Relaxed structures: R-3m B6O(01-12) on Pmc21 AlGaN2(100) [wurtzite (11-20)]

1 cell of B6O(01-12) on 1 of AlGaN2(100), with [01-1-1] along [001]; the film is strained by +1.2% and −0.8% in the plane and +0.0% along its normal. The learned potential PET-MAD placed the film on the substrate, for up to three pairs of terminations. DFT then relaxed up to 6 Å on each side of the interface, with the rest of the substrate held and the rest of the film rigid, and the same atoms of each slab alone.

The interface (12 Al, 60 B, 12 Ga, 24 N and 10 O atoms), relaxed in r2SCAN+rVV10:
118
Lattice="5.0877 0 0 0 5.4351 0 0 0 50.4" pbc="T T F"
N 0.616 0.947 7.132
N 3.158 4.485 7.132
Ga 2.424 0.736 7.312
Ga 4.968 4.695 7.312
Al 0.004 1.836 8.64
Al 2.545 3.597 8.639
N 3.204 1.845 8.665
N 0.656 3.588 8.666
N 0.579 0.953 10.242
N 3.122 4.481 10.241
Ga 2.541 0.906 10.265
Ga 5.083 4.528 10.266
N 3.194 1.85 11.815
Al 5.086 1.818 11.816
N 0.649 3.585 11.815
Al 2.541 3.617 11.816
N 0.58 0.944 13.384
Ga 2.542 0.915 13.384
N 3.124 4.491 13.384
Ga 5.086 4.52 13.384
Al 0 1.816 14.955
N 3.199 1.854 14.955
N 0.655 3.581 14.955
Al 2.544 3.619 14.955
N 0.58 0.944 16.526
Ga 2.542 0.915 16.526
N 3.124 4.491 16.526
Ga 5.086 4.52 16.526
Al 0 1.816 18.096
N 3.199 1.854 18.096
N 0.655 3.581 18.096
Al 2.544 3.619 18.096
N 3.128 4.512 19.634
N 0.581 0.94 19.673
Ga 2.545 0.93 19.692
Ga 5.082 4.52 19.658
Al 0 1.807 21.247
N 0.649 3.57 21.218
Al 2.533 3.648 21.187
N 3.195 1.885 21.279
N 3.121 4.598 22.673
N 0.603 0.885 22.811
Ga 5.051 4.483 22.783
Ga 2.561 0.997 22.915
Al 2.513 3.824 24.238
Al 0.028 1.717 24.337
N 0.67 3.495 24.294
N 3.271 2.064 24.438
B 0 3.66 25.648
B 3.551 2.676 25.879
B 3.524 4.469 25.893
O 0.48 0.945 26.043
B 5.03 5.088 26.609
B 5.061 2.182 26.698
B 0.919 3.631 27.14
B 2.585 3.579 27.108
B 3.528 5.027 27.539
B 3.538 2.158 27.576
O 2.918 0.88 28.015
B 5.076 4.534 28.34
B 5.076 2.724 28.363
B 3.561 3.608 28.604
B 2.224 0.894 29.328
B 0.709 0.006 29.574
B 0.715 1.797 29.577
O 2.857 3.615 29.919
B 2.243 2.322 30.365
B 2.247 4.911 30.365
B 3.206 0.899 30.835
B 4.88 0.898 30.802
B 0.753 2.32 31.271
B 0.754 4.913 31.274
O 0.143 3.616 31.715
B 2.283 0.002 32.063
B 2.286 1.794 32.066
B 0.772 0.899 32.315
B 4.525 3.616 33.028
B 3.013 2.721 33.278
B 3.012 4.51 33.276
O 0.065 0.898 33.627
B 4.544 2.193 34.07
B 4.541 5.04 34.07
B 0.416 3.616 34.54
B 2.09 3.616 34.507
B 3.052 2.195 34.979
B 3.051 5.037 34.976
O 2.441 0.898 35.42
B 4.58 2.719 35.768
B 4.584 4.511 35.771
B 3.07 3.617 36.02
B 1.736 0.899 36.733
B 0.223 0.004 36.983
B 0.222 1.792 36.981
O 2.363 3.616 37.332
B 1.751 2.322 37.775
B 1.755 4.911 37.775
B 2.714 0.899 38.245
B 4.388 0.898 38.212
B 0.261 2.32 38.681
B 0.262 4.913 38.685
O 4.728 3.616 39.115
B 1.8 1.801 39.477
B 1.798 5.433 39.475
B 0.286 0.9 39.708
B 4.027 3.617 40.432
B 2.52 2.736 40.682
B 2.521 4.5 40.68
O 4.651 0.899 41.001
B 4.046 5.068 41.448
B 4.049 2.168 41.451
B 1.575 3.619 41.914
B 5.029 3.62 41.945
B 2.481 2.116 42.384
B 2.482 5.119 42.385
O 1.873 0.901 42.728
B 3.979 2.809 43.05
B 3.978 4.429 43.045
B 2.604 3.62 43.311

The strained slab of R-3m B6O(01-12) alone (60 B and 10 O atoms), relaxed in r2SCAN+rVV10:
70
Lattice="5.0877 0 0 0 5.4351 0 0 0 30.72" pbc="T T F"
B 4.958 3.607 6.584
B 3.604 2.809 6.83
B 3.604 4.405 6.831
O 0.586 0.89 7.117
B 0.001 2.106 7.486
B 0.001 5.109 7.486
B 2.554 3.607 7.95
B 0.917 3.607 7.975
B 3.526 2.159 8.421
B 3.527 5.056 8.421
O 2.916 0.89 8.87
B 5.058 2.722 9.191
B 5.058 4.492 9.192
B 3.547 3.607 9.448
B 2.201 0.89 10.167
B 0.689 1.785 10.408
B 0.69 5.428 10.409
O 2.834 3.607 10.757
B 2.219 2.313 11.202
B 2.223 4.902 11.201
B 4.856 0.889 11.639
B 3.183 0.89 11.671
B 0.73 2.311 12.107
B 0.73 4.904 12.111
O 0.12 3.607 12.552
B 2.263 1.785 12.903
B 2.259 5.428 12.9
B 0.749 0.89 13.152
B 4.502 3.607 13.864
B 2.99 2.712 14.115
B 2.989 4.5 14.113
O 0.042 0.889 14.464
B 4.521 2.184 14.906
B 4.517 5.03 14.907
B 2.067 3.607 15.344
B 0.393 3.607 15.377
B 3.028 2.186 15.816
B 3.028 5.028 15.812
O 2.418 0.889 16.257
B 4.557 2.71 16.605
B 4.561 4.502 16.608
B 3.046 3.608 16.857
B 1.712 0.89 17.569
B 0.199 1.783 17.818
B 0.2 5.43 17.82
O 2.34 3.607 18.169
B 1.728 2.313 18.612
B 1.731 4.902 18.611
B 4.364 0.889 19.049
B 2.691 0.89 19.082
B 0.238 2.311 19.517
B 0.239 4.904 19.521
O 4.705 3.607 19.951
B 1.776 1.792 20.313
B 1.774 5.424 20.312
B 0.263 0.891 20.544
B 4.003 3.608 21.269
B 2.496 2.727 21.518
B 2.497 4.491 21.516
O 4.628 0.89 21.838
B 4.025 2.159 22.288
B 4.022 5.059 22.285
B 1.552 3.61 22.75
B 5.005 3.611 22.781
B 2.457 2.107 23.221
B 2.459 5.11 23.221
O 1.85 0.892 23.564
B 3.956 2.8 23.887
B 3.955 4.42 23.882
B 2.581 3.611 24.147

The interface (12 Al, 60 B, 12 Ga, 24 N and 10 O atoms), relaxed in r2SCAN+rVV10:
118
Lattice="5.0877 0 0 0 5.4351 0 0 0 50.4" pbc="T T F"
N 3.234 1.844 7.102
N 0.689 3.591 7.103
Al 4.994 1.993 7.314
Al 2.449 3.441 7.318
Ga 2.554 0.9 8.619
Ga 0.01 4.534 8.62
N 0.597 0.937 8.671
N 3.14 4.497 8.672
N 3.195 1.841 10.237
N 0.65 3.593 10.236
Al 0.003 1.819 10.261
Al 2.546 3.615 10.262
N 0.588 0.94 11.814
Ga 2.547 0.913 11.811
Ga 0.003 4.521 11.811
N 3.132 4.494 11.815
Al 0 1.816 13.379
N 3.199 1.854 13.379
N 0.655 3.581 13.379
Al 2.544 3.619 13.379
N 0.58 0.944 14.95
Ga 2.542 0.915 14.95
N 3.124 4.491 14.95
Ga 5.086 4.52 14.95
Al 0 1.816 16.521
N 3.199 1.854 16.521
N 0.655 3.581 16.521
Al 2.544 3.619 16.521
N 0.58 0.944 18.092
Ga 2.542 0.915 18.092
N 3.124 4.491 18.092
Ga 5.086 4.52 18.092
N 3.195 1.867 19.638
Al 5.08 1.81 19.654
N 0.651 3.577 19.666
Al 2.545 3.632 19.684
N 0.572 0.909 21.21
Ga 2.525 0.948 21.201
Ga 5.077 4.499 21.228
N 3.119 4.531 21.269
N 3.181 1.95 22.695
Al 5.034 1.75 22.769
N 0.684 3.486 22.78
Al 2.56 3.713 22.902
N 0.539 0.784 24.278
Ga 2.433 1.2 24.293
Ga 5.063 4.357 24.267
N 3.152 4.661 24.465
B 4.996 0.871 25.671
B 3.465 5.295 25.893
B 3.438 1.646 25.953
O 0.415 3.572 26.115
B 4.945 2.291 26.647
B 4.977 4.808 26.724
B 2.497 0.762 27.146
B 0.829 0.824 27.163
B 3.439 2.22 27.586
B 3.454 4.782 27.602
O 2.831 3.506 28.049
B 4.987 1.723 28.373
B 4.988 5.35 28.39
B 3.473 0.796 28.637
B 2.135 3.52 29.361
B 0.62 2.631 29.606
B 0.626 4.423 29.607
O 2.77 0.805 29.952
B 2.158 2.101 30.397
B 2.154 4.947 30.397
B 4.791 3.523 30.834
B 3.118 3.524 30.867
B 0.665 2.103 31.307
B 0.665 4.945 31.303
O 0.055 0.806 31.747
B 2.194 2.627 32.095
B 2.198 4.419 32.098
B 0.683 3.524 32.347
B 4.437 0.806 33.06
B 2.924 1.7 33.308
B 2.925 5.346 33.31
O 5.065 3.524 33.659
B 4.452 2.23 34.102
B 4.456 4.819 34.102
B 2.002 0.806 34.539
B 0.328 0.807 34.572
B 2.963 2.227 35.008
B 2.963 4.82 35.012
O 2.353 3.524 35.452
B 4.496 1.701 35.803
B 4.492 5.345 35.8
B 2.982 0.807 36.052
B 1.647 3.524 36.765
B 0.135 2.629 37.016
B 0.134 4.417 37.013
O 2.275 0.806 37.364
B 1.666 2.101 37.807
B 1.663 4.947 37.807
B 4.3 3.523 38.245
B 2.626 3.524 38.277
B 0.174 2.103 38.717
B 0.173 4.945 38.713
O 4.639 0.806 39.147
B 1.71 2.623 39.508
B 1.711 4.426 39.509
B 0.198 3.525 39.74
B 3.938 0.808 40.464
B 2.432 1.69 40.712
B 2.432 5.361 40.714
O 4.563 3.525 41.033
B 3.957 2.258 41.48
B 3.96 4.793 41.483
B 1.487 0.809 41.946
B 4.94 0.81 41.977
B 2.394 2.309 42.417
B 2.392 4.742 42.416
O 1.785 3.526 42.76
B 3.89 1.619 43.077
B 3.891 5.434 43.082
B 2.516 0.81 43.343
